Relaxed structures: Fm-3m Cu(100) on Pnma YCuS2(100)

16 cells of Cu(100) on 4 of YCuS2(100), with [03-5] along [021]; the film is strained by −0.3% and −3.7% in the plane and +2.5% along its normal. The learned potential PET-MAD placed the film on the substrate, for up to three pairs of terminations. DFT then relaxed up to 6 Å on each side of the interface, with the rest of the substrate held and the rest of the film rigid, and the same atoms of each slab alone.

The interface (Cu136S48Y24), relaxed in r2SCAN+rVV10:
208
Lattice="7.8602 6.2292 0 -7.8602 6.2292 0 0 0 44.8" pbc="T T F"
S -4.909 4.713 6.755
S -0.979 4.713 6.755
S 2.951 4.713 6.755
S -0.979 10.943 6.755
Y -6.875 6.043 7.811
Y -2.945 6.043 7.811
Y 0.985 6.043 7.811
Y 4.916 6.043 7.811
Cu -0.97 3.858 8.86
Cu 2.96 3.857 8.86
Cu -0.97 10.087 8.86
Cu 2.96 10.087 8.86
S -0.983 1.51 8.963
S -4.913 7.739 8.963
S -0.983 7.739 8.963
S 2.947 7.739 8.963
Cu 0.983 2.311 10.087
S -2.945 4.642 10.072
S 0.985 4.642 10.072
S 4.915 4.642 10.072
Cu -2.947 8.54 10.087
Cu 0.983 8.54 10.087
Cu 4.913 8.54 10.087
S 0.985 10.871 10.072
Y -4.912 6.207 11.296
Y -0.982 6.207 11.296
Y 2.948 6.207 11.296
Y 6.879 6.207 11.296
S 0.982 1.491 12.228
S -2.948 7.721 12.228
S 0.982 7.721 12.228
S 4.913 7.721 12.228
S -4.913 4.606 13.459
S -0.982 4.606 13.459
S 2.948 4.606 13.459
S -0.982 10.835 13.459
Y -2.948 3.086 14.4
Y 0.983 3.086 14.4
Y -2.948 9.316 14.4
Y 0.983 9.316 14.4
Cu -4.913 5.463 15.575
Cu -0.983 5.463 15.575
Cu 2.948 5.463 15.575
Cu 6.878 5.463 15.575
S -0.983 1.57 15.679
S -4.913 7.799 15.679
S -0.983 7.799 15.679
S 2.948 7.799 15.679
S -2.948 4.659 16.707
S 0.982 4.659 16.707
S 4.913 4.659 16.707
S 0.983 10.888 16.707
Cu -6.878 6.995 16.811
Cu -2.948 6.995 16.811
Cu 0.982 6.995 16.811
Cu 4.913 6.995 16.811
Y -0.983 3.143 17.986
Y 2.948 3.143 17.986
Y -0.982 9.372 17.986
Y 2.948 9.372 17.986
S 0.982 1.623 18.927
S -2.948 7.852 18.927
S 0.983 7.852 18.927
S 4.913 7.852 18.927
S -4.913 4.738 20.158
S -0.982 4.738 20.158
S 2.948 4.738 20.158
S -0.982 10.967 20.158
Y 0.975 6.248 21.082
Y 4.915 6.249 21.092
Y -6.875 6.265 21.084
Y -2.95 6.267 21.075
Cu -4.929 3.912 22.266
Cu -0.948 3.893 22.272
Cu 2.943 3.904 22.285
S 2.925 7.787 22.305
Cu -1.02 10.131 22.275
S -0.963 1.542 22.359
S -4.912 7.776 22.38
S -1.006 7.778 22.355
Cu -2.978 2.421 23.181
Cu 0.97 8.627 23.236
Cu -2.954 8.619 23.344
Cu 0.98 2.376 23.37
S -2.923 4.735 23.375
S 0.981 4.731 23.428
S 4.891 4.74 23.445
S 0.996 10.961 23.401
Y -4.844 6.149 24.709
Y -0.992 6.206 24.732
Y 6.901 6.182 24.741
Y 2.89 6.327 24.733
S 4.965 7.951 25.348
S 0.857 8.066 25.462
S 1.086 1.641 25.556
S -2.969 7.989 25.567
Cu -2.366 2.926 27.224
Cu 1.111 3.309 27.22
Cu -2.797 6.252 27.214
Cu 0.795 6.52 27.22
Cu -1.195 8.188 27.233
Cu -3.16 9.813 27.205
Cu 0.231 10.191 27.225
Cu -4.353 4.442 27.27
Cu -0.848 4.782 27.316
Cu 2.75 5.059 27.342
Cu -6.277 5.945 27.283
Cu 4.214 6.982 27.309
Cu -4.775 7.927 27.257
Cu 2.215 8.605 27.262
Cu -0.386 1.302 27.36
Cu 6.182 5.458 27.394
Cu 1.392 1.491 29.119
Cu -0.599 3.03 29.107
Cu 2.922 3.352 29.105
Cu -2.569 4.58 29.077
Cu 0.942 4.922 29.095
Cu 4.426 5.277 29.123
Cu -4.53 6.163 29.086
Cu -1.031 6.505 29.086
Cu 2.459 6.859 29.095
Cu 5.842 7.297 29.139
Cu -2.989 8.039 29.078
Cu 0.478 8.39 29.078
Cu 3.856 8.836 29.087
Cu -1.464 9.923 29.096
Cu 1.895 10.381 29.085
Cu -0.04 11.953 29.145
Cu -2.291 2.82 30.935
Cu 1.164 3.203 30.933
Cu -4.249 4.366 30.925
Cu -0.806 4.757 30.928
Cu 2.669 5.116 30.931
Cu 6.107 5.503 30.94
Cu -6.196 5.916 30.933
Cu -2.765 6.301 30.912
Cu 0.709 6.669 30.918
Cu 4.138 7.068 30.937
Cu -1.264 8.223 30.944
Cu 2.163 8.629 30.933
Cu -3.221 9.783 30.93
Cu 0.205 10.174 30.935
Cu -0.304 1.254 30.951
Cu -4.721 7.862 30.95
Cu 1.423 1.431 32.768
Cu -0.542 2.988 32.768
Cu 2.897 3.377 32.768
Cu -2.506 4.545 32.768
Cu 0.932 4.935 32.768
Cu 4.371 5.324 32.768
Cu -4.472 6.103 32.768
Cu -1.033 6.492 32.768
Cu 2.406 6.881 32.768
Cu 5.845 7.271 32.768
Cu -2.998 8.049 32.768
Cu 0.441 8.439 32.768
Cu 3.88 8.828 32.768
Cu -1.524 9.996 32.768
Cu 1.915 10.385 32.768
Cu -0.05 11.943 32.768
Cu -0.296 1.237 34.569
Cu -2.262 2.794 34.569
Cu 1.177 3.183 34.569
Cu -4.227 4.351 34.569
Cu -0.788 4.741 34.569
Cu 2.651 5.13 34.569
Cu 6.09 5.519 34.569
Cu -6.192 5.909 34.569
Cu -2.753 6.298 34.569
Cu 0.686 6.687 34.569
Cu 4.125 7.077 34.569
Cu -4.718 7.855 34.569
Cu -1.279 8.245 34.569
Cu 2.16 8.634 34.569
Cu -3.244 9.802 34.569
Cu 0.195 10.191 34.569
Cu 1.421 1.429 36.387
Cu -0.544 2.986 36.387
Cu 2.895 3.375 36.387
Cu -2.509 4.543 36.387
Cu 0.93 4.933 36.387
Cu 4.369 5.322 36.387
Cu -4.474 6.101 36.387
Cu -1.035 6.49 36.387
Cu 2.404 6.879 36.387
Cu 5.843 7.269 36.387
Cu -3 8.047 36.387
Cu 0.439 8.437 36.387
Cu 3.878 8.826 36.387
Cu -1.526 9.994 36.387
Cu 1.913 10.383 36.387
Cu -0.052 11.941 36.387
Cu -0.298 1.233 38.154
Cu -2.263 2.791 38.154
Cu 1.176 3.18 38.154
Cu -4.228 4.348 38.154
Cu -0.789 4.737 38.154
Cu 2.65 5.127 38.154
Cu 6.088 5.516 38.154
Cu -6.193 5.905 38.154
Cu -2.754 6.295 38.154
Cu 0.685 6.684 38.154
Cu 4.123 7.073 38.154
Cu -4.719 7.852 38.154
Cu -1.28 8.241 38.154
Cu 2.158 8.63 38.154
Cu -3.245 9.799 38.154
Cu 0.193 10.188 38.154

The strained slab of Fm-3m Cu(100) alone (Cu112), relaxed in r2SCAN+rVV10:
112
Lattice="7.8602 6.2292 0 -7.8602 6.2292 0 0 0 24" pbc="T T F"
Cu -0.299 1.23 6.573
Cu -2.264 2.787 6.573
Cu 1.177 3.175 6.573
Cu -4.229 4.344 6.573
Cu -0.788 4.732 6.573
Cu 2.65 5.122 6.573
Cu 6.085 5.514 6.573
Cu -6.194 5.901 6.573
Cu -2.753 6.289 6.573
Cu 0.685 6.68 6.573
Cu 4.12 7.071 6.573
Cu -4.718 7.846 6.573
Cu -1.281 8.236 6.573
Cu 2.156 8.629 6.573
Cu -3.245 9.794 6.573
Cu 0.189 10.185 6.573
Cu 1.421 1.423 8.349
Cu -0.543 2.981 8.349
Cu 2.896 3.37 8.349
Cu -2.508 4.538 8.349
Cu 0.931 4.927 8.349
Cu 4.367 5.318 8.349
Cu -4.474 6.095 8.349
Cu -1.034 6.485 8.349
Cu 2.402 6.876 8.35
Cu 5.841 7.265 8.349
Cu -2.999 8.042 8.35
Cu 0.437 8.433 8.349
Cu 3.876 8.822 8.349
Cu -1.528 9.99 8.349
Cu 1.911 10.38 8.349
Cu -0.054 11.937 8.349
Cu -0.298 1.23 10.176
Cu -2.263 2.787 10.177
Cu 1.176 3.176 10.177
Cu -4.229 4.345 10.176
Cu -0.789 4.733 10.177
Cu 2.649 5.123 10.177
Cu 6.087 5.513 10.177
Cu -6.194 5.902 10.176
Cu -2.754 6.291 10.177
Cu 0.684 6.68 10.177
Cu 4.122 7.07 10.177
Cu -4.719 7.848 10.177
Cu -1.281 8.238 10.177
Cu 2.157 8.628 10.177
Cu -3.246 9.795 10.177
Cu 0.192 10.185 10.177
Cu 1.421 1.425 12.002
Cu -0.544 2.982 12.002
Cu 2.895 3.372 12.002
Cu -2.509 4.539 12.002
Cu 0.93 4.929 12.002
Cu 4.369 5.318 12.002
Cu -4.474 6.097 12.002
Cu -1.035 6.486 12.002
Cu 2.404 6.875 12.002
Cu 5.843 7.265 12.002
Cu -3 8.043 12.002
Cu 0.439 8.433 12.002
Cu 3.878 8.822 12.002
Cu -1.526 9.99 12.002
Cu 1.913 10.379 12.002
Cu -0.052 11.937 12.002
Cu -0.299 1.231 13.804
Cu -2.264 2.788 13.804
Cu 1.175 3.177 13.804
Cu -4.229 4.345 13.804
Cu -0.79 4.735 13.804
Cu 2.649 5.124 13.804
Cu 6.088 5.513 13.804
Cu -6.194 5.903 13.804
Cu -2.755 6.292 13.804
Cu 0.684 6.681 13.804
Cu 4.123 7.071 13.804
Cu -4.72 7.849 13.804
Cu -1.281 8.239 13.804
Cu 2.158 8.628 13.804
Cu -3.246 9.796 13.804
Cu 0.193 10.185 13.804
Cu 1.419 1.423 15.621
Cu -0.546 2.98 15.621
Cu 2.893 3.369 15.621
Cu -2.511 4.537 15.621
Cu 0.928 4.927 15.621
Cu 4.367 5.316 15.621
Cu -4.476 6.095 15.621
Cu -1.037 6.484 15.621
Cu 2.402 6.873 15.621
Cu 5.841 7.263 15.621
Cu -3.002 8.041 15.621
Cu 0.437 8.431 15.621
Cu 3.876 8.82 15.621
Cu -1.528 9.988 15.621
Cu 1.91 10.377 15.621
Cu -0.055 11.934 15.621
Cu -0.3 1.227 17.388
Cu -2.265 2.785 17.388
Cu 1.174 3.174 17.388
Cu -4.23 4.342 17.388
Cu -0.791 4.731 17.388
Cu 2.648 5.121 17.388
Cu 6.086 5.51 17.388
Cu -6.195 5.899 17.388
Cu -2.756 6.289 17.388
Cu 0.683 6.678 17.388
Cu 4.121 7.067 17.388
Cu -4.721 7.846 17.388
Cu -1.283 8.235 17.388
Cu 2.156 8.624 17.388
Cu -3.248 9.793 17.388
Cu 0.191 10.182 17.388
